Relaxed structures from a DFT study of one Xe atom in hydrogenated amorphous silicon nitride (SiN:H) with 20% H (modelled as Si44N62H26)

They can include metastable forms, forms that only their symmetry keeps from distorting, and reference structures, such as a clean host or a free molecule. Many lattices were held, and may come from another functional. Learned potentials proposed many of the starting structures, and made any amorphous part.

A cell of the film with one added Xe (26 H, 62 N, 44 Si and 1 Xe atoms), relaxed in r2SCAN+rVV10:
133
Lattice="11.3956 -0.1484 0.1518 -0.1483 11.091 -0.0746 0.1514 -0.0749 10.7624" pbc="T T T"
Si 4.254 2.984 0.052
N 1.573 4.814 0.139
N 7.62 5.686 0.248
Si 8.616 2.461 0.391
N 1.539 10.54 0.375
N 5.601 3.995 0.504
N 6.039 10.279 0.453
H 2.543 10.528 0.543
N 9.821 1.249 0.576
Si 11.015 2.442 0.766
N 9.765 3.695 0.911
Si 6.645 6.947 1.032
N 7.22 1.749 1.089
N 0.726 7.478 1.113
Si 7.54 9.76 1.134
H 3.678 6.126 1.165
Si 0.655 9.311 1.268
N 10.49 9.905 1.353
N 3.274 3.074 1.496
Si 8.804 5.03 1.457
Si 1.71 3.905 1.61
N 7.601 8.169 1.76
N 0.698 2.478 1.909
Si 5.976 4.489 2.201
N 9.65 6.316 2.217
Si -0.022 6.468 2.345
N 5.816 6.215 2.391
Xe 3.889 9.002 2.418
N 8.043 10.804 2.454
N 7.706 4.28 2.593
N 0.64 4.889 2.573
Si 7.195 1.182 2.745
H 5.06 0.148 2.781
Si 9.73 10.401 2.839
N 5.407 1.094 2.945
Si 4.09 2.27 2.896
N 1.104 9.35 2.905
Si 8.701 7.59 3.012
H 1.493 10.243 3.175
Si 0.933 1.623 3.331
N 4.998 3.7 3.444
N 2.696 1.426 3.563
N 9.713 8.848 3.613
N 11.147 0.235 3.754
N 0.143 7.071 3.927
Si 5.97 6.917 4.02
N 7.91 2.051 4.103
Si 0.149 4.222 4.119
Si 11.326 8.579 4.124
Si 8.199 3.813 4.193
H 5.542 8.302 4.213
N 7.683 7.015 4.27
H 2.925 0.967 4.449
N 0.451 2.622 4.628
N 9.84 4.392 4.798
Si 5.281 4.325 5.044
N 1.445 4.954 5.014
N 4.911 6.055 5.15
H 8.102 6.625 5.109
N 6.991 4.379 5.316
Si 1.016 6.544 5.281
Si 10.968 -0.156 5.44
N 9.266 0.036 5.465
N 0.193 9.497 5.479
Si 7.999 1.22 5.64
N 2.349 7.555 5.574
H 6.826 10.218 5.577
H 1.842 4.493 5.831
H 8.748 10.395 5.994
H 2.674 10.192 6.075
N 6.862 0.003 6.163
Si 1.735 9.067 6.245
Si 0.564 2.457 6.322
Si 3.78 6.774 6.279
H 4.984 2.434 6.387
N 4.617 3.391 6.353
Si 10.163 4.939 6.484
N 0.174 0.802 6.68
N 11.216 6.357 6.707
H 1.955 2.639 6.817
N 7.813 2.453 6.914
H 4.297 0.092 6.962
Si 7.347 4.137 6.991
H 9.64 9.162 7.12
N 10.997 3.565 7.169
N 8.693 5.176 7.311
N 3.446 5.46 7.382
N 4.178 8.06 7.377
H 5.157 8.292 7.574
N 4.847 0.455 7.74
N 9.241 9.877 7.732
Si 6.262 10.906 7.736
Si 4.471 4.168 7.92
H 8.547 6.013 7.871
N 1.505 8.552 7.899
H 2.363 1.198 8.021
H 11.425 3.892 8.04
Si 0.122 7.445 7.993
Si 10.529 0.083 8.14
H 10.228 2.31 8.233
H 2.958 5.872 8.18
H 1.465 4.261 8.375
N 6.202 4.431 8.358
H 10.35 8.093 8.421
N 9.714 1.475 8.549
Si 8.128 1.977 8.532
N 6.516 9.333 8.519
Si 3.063 8.431 8.677
N 2.47 0.509 8.761
H 8.385 7.656 8.904
Si 8.213 9.127 8.894
N 7.095 0.774 9.085
Si 4.048 0.251 9.225
N 3.649 3.409 9.305
N 0.259 6.376 9.307
N 11.158 10.629 9.481
Si 1.938 3.613 9.581
N 3.975 9.645 9.581
N 8.101 3.167 9.749
H 4.644 5.471 9.718
H 10.762 5.815 9.735
N 2.827 7.194 9.866
Si 1.302 0.482 9.952
Si 6.927 4.378 10.024
Si 5.562 9.132 10.006
N 0.966 2.248 10.088
N 8.621 9.8 10.417
N 4.792 1.237 10.485
Si 1.415 6.451 10.541
Si 4.23 6.529 10.599
Si 6.435 0.754 10.715
N 5.644 7.544 10.669
Si 10.043 10.628 10.764

A cell of the film with one added Xe (26 H, 62 N, 44 Si and 1 Xe atoms), relaxed in r2SCAN+rVV10:
133
Lattice="11.3956 -0.1484 0.1518 -0.1483 11.091 -0.0746 0.1514 -0.0749 10.7624" pbc="T T T"
N 1.46 4.789 0.092
N 7.647 5.713 0.227
Si 8.614 2.489 0.36
N 1.532 10.562 0.358
N 9.829 1.286 0.508
N 5.616 4.038 0.458
Si 3.784 7.239 0.537
N 6.014 10.278 0.469
Si 11.011 2.501 0.665
H 2.455 10.725 0.758
N 9.753 3.737 0.858
Si 6.628 6.932 0.985
N 7.242 1.773 1.08
H 3.601 5.915 1.138
N 0.672 7.463 1.081
Si 7.534 9.765 1.12
Si 0.676 9.301 1.24
N 10.508 9.911 1.335
N 3.277 3.218 1.436
Si 8.796 5.052 1.445
H 3.452 8.285 1.528
Si 1.682 3.942 1.56
N 7.584 8.166 1.711
N 0.63 2.548 1.842
Si 5.962 4.482 2.168
N 5.768 6.2 2.319
N 9.607 6.319 2.269
Si -0.052 6.471 2.345
N 8.048 10.806 2.439
H 5.087 0.152 2.453
N 7.694 4.286 2.569
N 0.66 4.92 2.561
Si 7.193 1.184 2.721
Si 4.074 2.253 2.738
N 5.394 1.071 2.785
Si 9.731 10.389 2.81
N 2.648 1.186 2.909
N 1.233 9.3 2.858
Si 8.656 7.628 3.006
H 1.528 10.226 3.126
Si 0.945 1.565 3.158
H 2.954 0.342 3.381
N 4.992 3.679 3.426
N 9.748 8.842 3.583
N 11.155 0.218 3.705
H 5.159 8.377 3.706
Si 5.801 7.049 3.852
N 0.157 7.076 3.914
Si -0.01 8.731 3.928
N 7.853 2.047 4.109
Si 0.226 4.166 4.074
Si 8.205 3.809 4.162
N 7.496 7.249 4.233
N 0.691 2.57 4.541
N 9.887 4.298 4.745
Si 5.313 4.437 4.99
N 1.489 4.945 4.981
N 4.877 6.162 5.075
H 7.818 6.807 5.092
N 7.03 4.464 5.273
Si 1.029 6.528 5.252
Si 10.993 -0.153 5.403
N 0.206 9.498 5.445
N 9.289 0.072 5.458
Xe 3.774 0.972 5.526
N 2.327 7.571 5.574
H 6.855 10.21 5.645
Si 7.989 1.228 5.657
H 1.873 4.502 5.815
H 8.779 10.427 5.988
N 6.916 -0.014 6.254
Si 0.656 2.416 6.262
Si 3.766 6.839 6.263
Si 1.675 9.017 6.322
N 4.759 3.584 6.391
Si 10.191 4.882 6.422
H 2.6 10.108 6.378
H 5.289 2.713 6.457
N 0.21 0.788 6.645
N 11.235 6.292 6.672
N 7.748 2.489 6.91
H 1.964 2.679 6.899
Si 7.342 4.198 6.969
N 11.037 3.509 7.073
H 9.626 9.167 7.089
N 8.745 5.152 7.282
H 4.27 10.584 7.284
N 3.452 5.542 7.386
N 4.152 8.107 7.394
H 5.136 8.263 7.633
N 9.251 9.863 7.737
H 0.099 3.984 7.78
H 8.639 6.012 7.815
Si 6.373 10.827 7.838
N 4.92 0.168 7.942
Si 4.516 4.317 7.94
H 2.503 1.179 8.041
H 10.21 2.316 8.032
Si 0.08 7.359 7.976
N 1.468 8.434 7.956
Si 10.536 0.095 8.107
H 2.983 5.95 8.198
H 1.479 4.297 8.316
H 10.316 8.036 8.305
N 9.719 1.504 8.446
N 6.233 4.572 8.376
Si 8.133 2 8.516
N 6.588 9.247 8.584
Si 3.04 8.36 8.743
N 2.529 0.499 8.795
Si 8.284 9.072 8.937
H 8.486 7.609 8.989
N 7.158 0.774 9.127
N 3.679 3.542 9.292
N 0.182 6.319 9.297
Si 4.057 0.16 9.375
Si 1.939 3.645 9.527
N 11.164 10.647 9.455
N 8.095 3.193 9.721
H 10.748 5.626 9.681
N 3.946 9.543 9.706
Si 1.309 0.503 9.924
N 2.822 7.127 9.942
N 0.976 2.264 10.008
Si 6.952 4.429 10.007
Si 5.571 9.08 10.03
N 8.637 9.823 10.427
N 4.793 1.281 10.516
Si 1.352 6.412 10.513
Si 6.44 0.774 10.728
N 5.565 7.488 10.694
Si 4.41 2.988 10.773
Si 10.062 10.652 10.753

A cell of the film with one added Xe (26 H, 62 N, 44 Si and 1 Xe atoms), relaxed in r2SCAN+rVV10:
133
Lattice="11.3956 -0.1484 0.1518 -0.1483 11.091 -0.0746 0.1514 -0.0749 10.7624" pbc="T T T"
Si 4.263 2.963 0.074
N 1.544 4.751 0.176
N 7.676 5.616 0.217
Si 3.981 7.144 0.272
Si 8.626 2.401 0.39
N 1.596 10.45 0.353
N 5.632 3.94 0.502
N 6.032 10.233 0.456
H 2.602 10.414 0.513
N 9.834 1.194 0.569
H 4.039 5.726 0.558
Si 11.029 2.383 0.773
N 9.768 3.631 0.924
Si 6.708 6.897 0.936
N 7.228 1.698 1.096
N 0.639 7.399 1.08
Si 7.552 9.73 1.109
H 3.684 8.207 1.257
Si 0.705 9.236 1.253
N 10.55 9.873 1.344
N 3.281 3.034 1.52
Si 8.806 4.967 1.466
Si 1.682 3.856 1.651
N 7.628 8.135 1.697
N 0.724 2.387 1.907
Si 6.008 4.441 2.185
N 5.879 6.176 2.302
N 9.583 6.269 2.264
N 8.069 10.757 2.446
Si 11.293 6.253 2.511
N 7.711 4.228 2.607
N 0.452 4.765 2.568
H 5.042 0.092 2.749
Si 7.199 1.126 2.749
Si 9.767 10.359 2.819
N 5.4 1.03 2.944
Si 4.103 2.242 2.915
N 1.284 9.224 2.866
Xe 2.983 6.27 2.951
Si 8.678 7.596 3.002
H 1.687 10.12 3.123
Si 0.95 1.567 3.347
N 5.033 3.675 3.459
N 2.71 1.423 3.615
N 9.774 8.806 3.574
N 11.219 0.129 3.743
H 5.211 8.29 3.762
N 0.114 7.027 3.938
Si 5.882 6.974 3.897
Si 0.012 8.697 3.927
N 7.897 2.009 4.109
Si 0.041 4.152 4.137
Si 8.178 3.771 4.215
N 7.56 7.195 4.259
H 2.936 0.985 4.513
N 0.386 2.555 4.627
N 9.781 4.339 4.85
Si 5.307 4.344 5.056
N 1.28 4.903 5.081
H 7.914 6.824 5.138
N 4.965 6.095 5.179
N 7.002 4.369 5.338
Si 0.92 6.509 5.341
Si 10.852 10.883 5.361
N 9.301 0.02 5.462
N 0.227 9.45 5.455
Si 8.016 1.185 5.642
H 6.89 10.166 5.59
N 2.294 7.473 5.65
H 1.766 4.419 5.831
H 8.799 10.386 6.013
H 2.689 10.122 6.091
N 6.892 -0.041 6.156
Si 0.543 2.414 6.325
Si 3.781 6.755 6.312
Si 1.733 9.016 6.274
H 4.965 2.443 6.362
N 4.616 3.408 6.356
Si 10.13 4.894 6.532
N 0.207 0.746 6.683
N 11.118 6.365 6.747
H 1.946 2.62 6.78
N 7.801 2.415 6.921
H 4.302 0.038 6.962
Si 7.338 4.102 7.015
H 9.702 9.082 7.11
N 10.976 3.513 7.203
N 8.677 5.121 7.377
N 3.488 5.461 7.438
N 4.155 8.071 7.364
H 5.136 8.28 7.571
N 4.859 0.417 7.728
N 9.296 9.806 7.706
Si 6.278 10.88 7.72
Si 4.483 4.152 7.944
H 8.524 5.966 7.922
N 1.486 8.525 7.933
H 2.374 1.139 8.007
Si 0.107 7.409 8.045
Si 10.561 0.023 8.136
H 11.426 3.834 8.065
H 10.231 2.241 8.245
H 3.071 5.892 8.27
H 1.486 4.187 8.382
N 6.197 4.405 8.388
N 9.712 1.397 8.532
Si 8.134 1.922 8.532
N 6.56 9.309 8.471
H 10.371 8.059 8.596
Si 3.055 8.396 8.692
N 2.495 0.467 8.759
H 8.388 7.613 8.898
Si 8.249 9.085 8.869
N 7.086 0.736 9.088
Si 4.072 0.211 9.223
N 3.673 3.445 9.35
N 0.305 6.252 9.269
N 11.19 10.582 9.479
Si 1.949 3.572 9.608
N 4.017 9.596 9.575
N 8.118 3.106 9.748
H 10.818 5.663 9.687
N 2.84 7.139 9.873
Si 5.63 9.102 9.949
Si 1.336 0.425 9.958
Si 6.948 4.321 10.023
N 0.988 2.189 10.097
N 8.64 9.774 10.395
N 4.792 1.212 10.481
Si 1.414 6.373 10.536
N 5.752 7.481 10.516
Si 6.43 0.718 10.72
Si 10.075 10.578 10.757

A cell of the film with one added Xe (26 H, 62 N, 44 Si and 1 Xe atoms), relaxed in r2SCAN+rVV10:
133
Lattice="11.4759 -0.229 0.0506 -0.2291 11.1888 0.0693 0.0506 0.0698 11.2441" pbc="T T T"
N 0.888 3.972 0.117
Si 1.27 8.439 0.08
N 10.535 1.559 0.312
H 2.869 1.735 0.268
Si 6.819 8.457 0.337
N 8.278 9.413 0.338
Xe 5.491 3.94 0.532
N 1.107 6.792 0.516
N 5.549 9.64 0.543
H 0.174 9.272 0.616
H 8.76 3.978 0.704
N 2.811 8.966 0.706
N 9.763 4.137 0.83
N 2.555 1.899 1.222
H 6.096 6.604 1.446
Si 1.478 3.227 1.546
H 5.013 1.105 1.666
N 6.622 7.441 1.683
Si 10.38 1.2 1.953
Si 8.785 9.704 2.031
Si 1.236 6.269 2.142
N 4.635 0.344 2.239
Si 5.483 10.125 2.254
N 1.969 4.686 2.362
Si 9.875 4.871 2.39
Si 2.831 8.984 2.444
N 10.263 10.644 2.365
Si 2.92 0.755 2.475
H 9.058 1.592 2.501
N 0.188 2.397 2.511
N 8.27 5.558 2.71
N 11.069 6.124 2.722
N 9.063 8.187 2.766
N 1.807 10.415 2.791
H 4.856 6.306 2.915
Si 7.719 7.157 2.922
N 7.192 10.197 2.87
N 2.202 7.443 2.978
H 2.716 4.646 3.052
N 4.488 8.961 3.09
Si 0.139 10.422 3.45
Si 10.313 7.398 3.657
N 2.454 1.822 3.787
Si 5.137 7.457 3.803
Si 0.776 2.033 4.046
N 9.736 3.99 3.96
H 4.713 0.784 4.239
Si 8.531 5.155 4.342
N 6.778 7.344 4.419
N 11.177 8.718 4.359
H 7.303 1.687 4.521
N 0.365 0.449 4.642
Si 2.534 7.23 4.637
Si 7.421 10.608 4.596
N 6.833 0.852 4.864
N 9.49 6.525 4.899
N 9.215 -0.063 4.981
H 9.72 10.431 5.058
N 4.375 0.779 5.204
H 5.421 4.838 5.209
H 7.406 4.78 5.17
N 4.159 7.079 5.154
N 0.462 3.249 5.256
N 1.746 5.867 5.321
Si 3.051 1.733 5.379
N 2.067 8.718 5.358
Si 10.278 3.577 5.529
N 3.278 3.394 5.792
Si 1.77 4.221 5.831
Si 0.459 8.809 5.887
H 2.755 9.072 6.016
N 6.997 9.548 5.952
Si 5.724 1.115 6.149
N 8.913 2.644 6.093
Si 7.094 7.835 6.119
Si 9.208 0.979 6.349
Si 4.818 4.014 6.272
Si 0.576 0.388 6.371
Si 9.908 6.417 6.541
N 2.044 1.174 6.64
N 5.979 2.774 6.627
Si 4.329 6.797 6.834
N -0.037 7.406 6.781
N 10.319 4.739 6.886
Si 1.377 6.46 6.91
Si 7.619 3.29 7.109
H 7.503 4.754 7.137
N 8.442 7.161 7.066
N 0.338 9.986 7.083
N 10.713 0.895 7.178
N 5.786 7.557 7.342
N 7.962 0.616 7.45
N 5.496 -0.004 7.501
N 1.43 4.743 7.538
N 4.315 5.158 7.483
N 2.788 7.308 7.499
Si 6.802 10.382 7.478
H 2.264 1.477 7.585
H 8.218 7.165 8.061
Si 11.188 4.297 8.374
Si 2.98 4.796 8.551
H 4.365 1.97 8.695
N 7.963 2.905 8.758
Si 0.222 9.733 8.814
Si 10.786 1.066 8.884
N 7.179 9.456 8.894
Si 5.043 0.704 9.028
Si 5.968 8.148 8.968
Si 7.914 1.242 9.074
H 3.106 3.451 9.128
N 10.889 2.786 9.229
Si 2.813 7.642 9.162
N 0.599 0.209 9.308
N 10.128 8.96 9.39
H 7.685 3.588 9.455
H 10.079 7.946 9.537
N 9.302 0.358 9.62
N 11.236 5.423 9.582
N 4.326 8.395 9.589
N 1.441 8.675 9.587
N 2.612 5.968 9.753
H 2.771 11.103 9.816
Si 8.726 9.838 9.89
N 6.497 0.914 9.956
N 3.737 11.063 10.15
H 0.772 0.302 10.313
N 6.784 7.378 10.268
Si 1.075 5.628 10.58
H 6.431 6.481 10.595
H 6.539 0.241 10.727
Si 4.12 9.557 10.902
H 9.943 1.059 10.987
Si 10.851 3.238 10.971

A cell of the film with one added Xe (26 H, 62 N, 44 Si and 1 Xe atoms), relaxed in r2SCAN+rVV10:
133
Lattice="11.4759 -0.229 0.0506 -0.2291 11.1888 0.0693 0.0506 0.0698 11.2441" pbc="T T T"
Xe 1.38 0.429 0.147
Si 1.253 8.366 0.079
N 0.961 3.876 0.173
N 10.168 1.791 0.349
Si 6.815 8.419 0.343
N 8.265 9.388 0.33
N 1.133 6.715 0.52
H 3.351 2.23 0.649
N 5.544 9.596 0.558
N 2.798 8.913 0.714
H 0.11 9.055 0.705
H 8.843 3.856 0.836
N 9.792 4.24 0.872
H 6.132 6.533 1.442
N 3 2.322 1.602
Si 1.555 3.303 1.669
N 6.599 7.401 1.683
H 5.15 1.162 1.911
Si 10.311 1.302 1.967
Si 8.772 9.723 2.018
Si 1.2 6.306 2.181
N 4.692 0.343 2.321
Si 5.48 10.099 2.261
N 10.226 10.695 2.331
Si 9.86 4.921 2.415
N 0.255 2.359 2.489
N 1.898 4.761 2.517
Si 2.823 8.998 2.461
Si 3.019 0.852 2.596
N 8.246 5.572 2.741
N 11.036 6.178 2.721
H 9.125 1.68 2.763
N 9.025 8.209 2.771
H 4.836 6.28 2.912
Si 7.695 7.165 2.932
N 7.168 10.187 2.853
N 1.874 10.446 2.884
H 2.818 4.784 2.951
N 2.186 7.466 2.988
N 4.483 8.94 3.095
Si 0.144 10.439 3.416
Si 10.275 7.422 3.644
Si 5.125 7.434 3.796
N 2.414 1.779 3.934
N 9.736 4.036 3.984
Si 0.744 2.006 4.07
N 11.188 8.711 4.285
H 4.571 0.588 4.388
H 7.063 1.628 4.428
Si 8.512 5.18 4.368
N 6.759 7.338 4.423
N 0.294 0.424 4.625
Si 2.542 7.202 4.628
Si 7.363 10.575 4.58
N 9.127 -0.025 4.905
N 6.719 0.782 4.877
N 9.474 6.558 4.914
H 9.713 10.573 4.923
H 5.33 4.727 5.164
H 7.396 4.822 5.216
N 4.16 7.044 5.153
N 0.407 3.224 5.277
N 1.751 5.839 5.309
N 4.261 0.671 5.358
N 2.058 8.662 5.373
Si 2.966 1.667 5.518
Si 10.223 3.564 5.544
Si 1.722 4.199 5.815
Si 0.428 8.744 5.8
N 3.204 3.328 5.914
N 8.799 2.676 6.047
N 7.003 9.517 5.96
Si 7.088 7.807 6.125
H 2.712 9.022 6.059
Si 5.664 1.053 6.204
Si 9.086 1.007 6.263
Si 4.766 3.955 6.287
Si 0.448 0.334 6.358
Si 9.887 6.389 6.552
N 5.918 2.719 6.664
N 1.911 1.143 6.759
Si 4.326 6.766 6.832
N -0.046 7.361 6.774
N 10.277 4.707 6.92
Si 1.384 6.447 6.882
N 10.588 0.928 7.046
N 0.209 9.899 6.967
Si 7.548 3.276 7.122
N 8.418 7.114 7.087
H 7.388 4.737 7.174
N 5.779 7.525 7.343
N 7.915 0.61 7.437
H 1.816 1.857 7.477
N 1.386 4.748 7.534
N 4.304 5.133 7.479
N 2.787 7.276 7.499
Si 6.8 10.345 7.485
N 5.263 11.115 7.609
H 8.173 7.077 8.076
Si 11.188 4.185 8.361
Si 2.955 4.746 8.517
Si 0.135 9.597 8.694
H 1.402 0.457 8.784
Si 10.704 1.007 8.753
H 4.393 1.913 8.755
N 7.975 2.882 8.753
N 7.164 9.416 8.899
N 0.471 0.095 8.956
Si 5.958 8.099 8.972
Si 5.089 0.653 9.06
Si 7.922 1.219 9.075
H 3.067 3.391 9.073
N 10.963 2.66 9.176
Si 2.793 7.578 9.163
N 10.084 8.876 9.386
H 7.759 3.563 9.474
N 9.311 0.291 9.571
N 4.316 8.279 9.621
N 1.395 8.606 9.566
H 2.927 10.811 9.585
N 2.578 5.903 9.729
H 10.043 7.889 9.653
N 11.18 5.092 9.771
Si 8.701 9.792 9.882
N 6.53 0.896 9.996
N 3.808 10.918 10.087
N 6.79 7.336 10.271
Si 1.134 5.509 10.645
H 6.425 6.444 10.599
H 6.586 0.202 10.747
Si 10.849 3.373 10.908
Si 4.134 9.461 10.918
H 9.934 1.107 10.969

A cell of the film with one added Xe (26 H, 62 N, 44 Si and 1 Xe atoms), relaxed in r2SCAN+rVV10:
133
Lattice="11.4759 -0.229 0.0506 -0.2291 11.1888 0.0693 0.0506 0.0698 11.2441" pbc="T T T"
N 1.014 3.961 0.11
Si 1.274 8.438 0.095
N 10.673 1.5 0.302
H 2.976 1.776 0.317
N 8.246 9.426 0.344
Si 6.731 8.548 0.393
N 1.18 6.785 0.533
N 5.506 9.753 0.587
N 2.803 9.018 0.71
H 0.156 9.226 0.654
H 8.955 3.67 0.918
N 9.924 4.001 0.959
N 2.637 1.936 1.263
H 6.172 6.609 1.436
Si 1.552 3.244 1.578
N 6.613 7.479 1.72
H 5.045 1.189 1.782
Si 10.447 1.194 1.947
Si 8.793 9.718 2.041
Si 1.278 6.29 2.165
N 4.663 0.411 2.328
Si 5.48 10.192 2.297
H 9.106 1.608 2.432
N 1.998 4.708 2.406
Si 9.949 4.873 2.438
N 10.283 10.646 2.381
Si 2.946 0.788 2.518
N 0.248 2.387 2.522
Si 2.843 9.021 2.453
N 8.319 5.568 2.696
N 11.107 6.152 2.733
N 9.084 8.202 2.773
N 1.827 10.448 2.81
H 4.843 6.327 2.911
Si 7.745 7.165 2.925
N 7.206 10.224 2.878
N 2.223 7.481 2.99
H 2.741 4.671 3.102
N 4.496 8.999 3.101
Si 0.161 10.438 3.469
Si 10.333 7.416 3.669
N 2.476 1.841 3.827
Si 5.154 7.482 3.784
N 9.766 4 3.99
Si 0.801 2.047 4.073
H 4.71 0.776 4.264
Si 8.547 5.161 4.336
N 6.793 7.353 4.418
N 11.192 8.735 4.375
H 7.318 1.723 4.53
Si 2.551 7.269 4.649
Si 7.438 10.642 4.597
N 0.387 0.463 4.666
N 6.848 0.885 4.865
N 9.511 6.521 4.896
N 9.237 -0.039 4.976
H 9.738 10.45 5.043
H 7.404 4.777 5.134
N 4.179 7.118 5.149
N 4.383 0.768 5.235
H 5.432 4.866 5.157
N 0.489 3.271 5.273
N 1.765 5.896 5.324
Si 3.077 1.748 5.412
N 2.08 8.759 5.367
Si 10.309 3.599 5.562
N 3.31 3.415 5.788
Si 1.806 4.246 5.826
Si 0.474 8.832 5.903
N 6.985 9.58 5.932
H 2.77 9.114 6.024
N 8.945 2.658 6.116
Si 7.092 7.872 6.105
Si 5.738 1.14 6.151
Si 4.847 4.052 6.236
Si 0.603 0.407 6.393
Si 9.244 0.989 6.354
Si 9.923 6.443 6.542
N 5.998 2.808 6.586
N 2.066 1.201 6.674
Si 4.341 6.84 6.825
N -0.024 7.427 6.786
N 10.359 4.766 6.915
Si 1.385 6.47 6.921
N 8.469 7.245 7.027
Si 7.629 3.303 7.09
H 7.542 4.769 7.114
N 0.349 10.006 7.101
N 10.743 0.926 7.192
N 5.779 7.627 7.348
N 8.021 0.582 7.447
N 4.365 5.199 7.45
N 5.534 0.046 7.527
N 1.492 4.75 7.534
N 2.791 7.327 7.495
Si 6.822 10.396 7.466
H 2.258 1.537 7.613
H 8.285 7.389 8.017
Si 11.274 4.314 8.387
Si 3.056 4.845 8.545
H 4.451 2.055 8.682
N 7.893 2.867 8.731
Si 0.224 9.757 8.83
Si 10.807 1.089 8.897
N 7.196 9.468 8.889
Si 5.071 0.772 9.048
Si 5.885 8.275 8.959
Si 7.928 1.219 9.062
H 3.188 3.507 9.135
Si 2.81 7.711 9.147
N 0.617 0.229 9.319
N 10.925 2.813 9.254
H 7.367 3.416 9.401
N 10.127 8.988 9.409
N -0.044 5.688 9.507
N 4.242 8.601 9.51
N 9.323 0.377 9.64
H 10.101 7.979 9.579
N 1.413 8.683 9.604
H 2.995 0.056 9.758
N 2.744 6.02 9.766
Si 8.722 9.858 9.907
N 6.525 0.923 9.98
N 3.951 0.017 10.122
Xe 8.471 5.6 10.074
H 0.783 0.323 10.325
N 6.432 7.53 10.374
Si 1.218 5.626 10.592
H 5.868 6.746 10.692
H 6.549 0.263 10.762
Si 4.083 9.674 10.909
H 10.044 1.03 10.987
Si 10.982 3.19 11.009

A cell of the film with one added Xe (26 H, 62 N, 44 Si and 1 Xe atoms), relaxed in r2SCAN+rVV10:
133
Lattice="11.0636 -0.2972 -0.3035 -0.2843 11.68 0.162 -0.305 0.1654 11.3436" pbc="T T T"
H 7.986 8.21 -0.099
N 9.365 0.922 0.179
Si 2.937 8.07 0.399
N 4.62 8.707 0.408
N 6.327 4.734 0.617
N 1.047 0.373 0.736
N 6.487 0.104 0.825
N 1.456 5.192 0.761
Si 4.882 0.987 0.937
N 10.421 3.42 1.015
Si 0.994 3.591 1.02
Si 1.762 10.686 1.04
Si 6.784 3.088 1.148
H 9.973 4.318 1.149
H 5.575 5.124 1.191
Si 10.586 8.069 1.242
H 9.204 8.571 1.363
Si 9.611 2.028 1.487
N 3.36 11.498 1.498
H 7.095 9.09 1.704
H 9.011 10.556 1.838
N 2.379 7.432 2.004
N 0.588 9.651 2.018
N 5.519 2.267 2.075
N 1.971 2.68 2.146
N 8.193 2.737 2.146
N 10.669 6.597 2.118
Si 4.957 8.743 2.137
Si 1.184 6.148 2.171
Si 1.216 1.134 2.324
H 7.746 5.371 2.53
N 6.473 9.403 2.462
Si 6.82 11.098 2.487
N 8.484 11.096 2.523
N 10.714 1.208 2.598
H 4.996 7.333 2.61
H 3.791 4.259 3.229
N 3.731 9.476 3.215
Si 3.297 11.178 3.181
N 8.41 5.202 3.29
H 7.872 8.18 3.264
Si 9.845 0.079 3.504
Si 2.44 3.69 3.46
N 1.308 5.026 3.537
Si 9.538 6.474 3.46
N 1.617 11.528 3.508
Si 2.671 8.146 3.601
Si 5.854 1.724 3.719
Si 8.497 3.533 3.726
Si 0.626 10.114 3.662
N 6.775 0.238 3.797
N 8.734 7.945 3.765
N 4.303 0.734 3.87
N 10.32 10.328 4.171
H 3.3 7.128 4.464
N 1.265 8.734 4.468
N 7.235 2.784 4.611
N 10.053 3.442 4.603
N 10.573 6.206 4.795
Si 9.167 9.205 4.827
N 2.396 2.728 4.895
N 9.242 0.765 4.961
Si 0.252 4.986 4.955
Si 3.597 1.511 5.158
Si 7.704 -0.029 5.252
H 4.879 3.464 5.307
H 6.93 9.397 5.263
N 5.046 2.458 5.397
N 7.759 9.967 5.434
Si 0.328 7.89 5.691
Si 10.001 2.126 5.762
Xe 6.301 6.464 6.104
N 10.147 8.575 6.08
Si 6.639 2.337 6.186
N 1.283 4.82 6.341
Si 1.86 3.227 6.467
H -0.078 11.52 6.48
N 3.317 0.604 6.573
N 6.878 0.61 6.668
H 2.592 11.367 6.718
N 0.492 2.262 6.885
H 9.047 2.428 6.861
N 1.394 7.487 6.923
H 1.84 9.97 6.87
H 6.825 3.279 7.292
N 3.289 3.155 7.491
Si 10.173 9.548 7.503
N -0.236 11.408 7.482
Si 1.578 5.956 7.595
H 7.879 9.144 7.672
Si 1.72 8.878 7.847
Si 3.545 1.482 8.009
N 3.284 5.962 8.065
Si 0.566 1.121 8.197
Si 6.339 0.046 8.348
N 8.626 9.489 8.269
H 4.764 9.71 8.254
Si 3.696 4.407 8.614
N 5.178 1.367 8.671
N 3.192 8.697 8.665
H 9.529 1.021 8.755
N 0.329 9.166 8.813
N 5.453 10.08 8.912
N 2.141 1.304 9.041
N 10.482 1.092 9.126
N 0.682 5.758 9.082
H -0.112 6.393 9.14
N 5.274 4.236 9.289
Si 3.672 7.149 9.253
H 3.176 9.414 9.403
N 7.62 0.023 9.544
N 5.315 7.136 9.815
Si 8.245 10.154 9.795
Si 5.345 2.6 9.932
N 2.647 4.183 9.938
H 7.461 5.632 9.905
H 0.183 3.021 10.234
Si 2.384 2.513 10.336
Si 6.029 5.522 10.261
Si 5.552 8.868 10.348
Si 0.079 9.418 10.449
Si 1.706 5.54 10.489
N 9.858 10.35 10.461
N 2.669 6.945 10.637
H 9.952 7.065 10.577
Si 10.439 0.362 10.716
N 7.197 9.141 10.778
N 6.74 2.494 10.905
Si 7.417 0.893 11.043
N 3.984 2.112 10.958
N 0.836 2.819 10.997
N 1.678 9.669 11.164
N -0.458 8.033 11.274
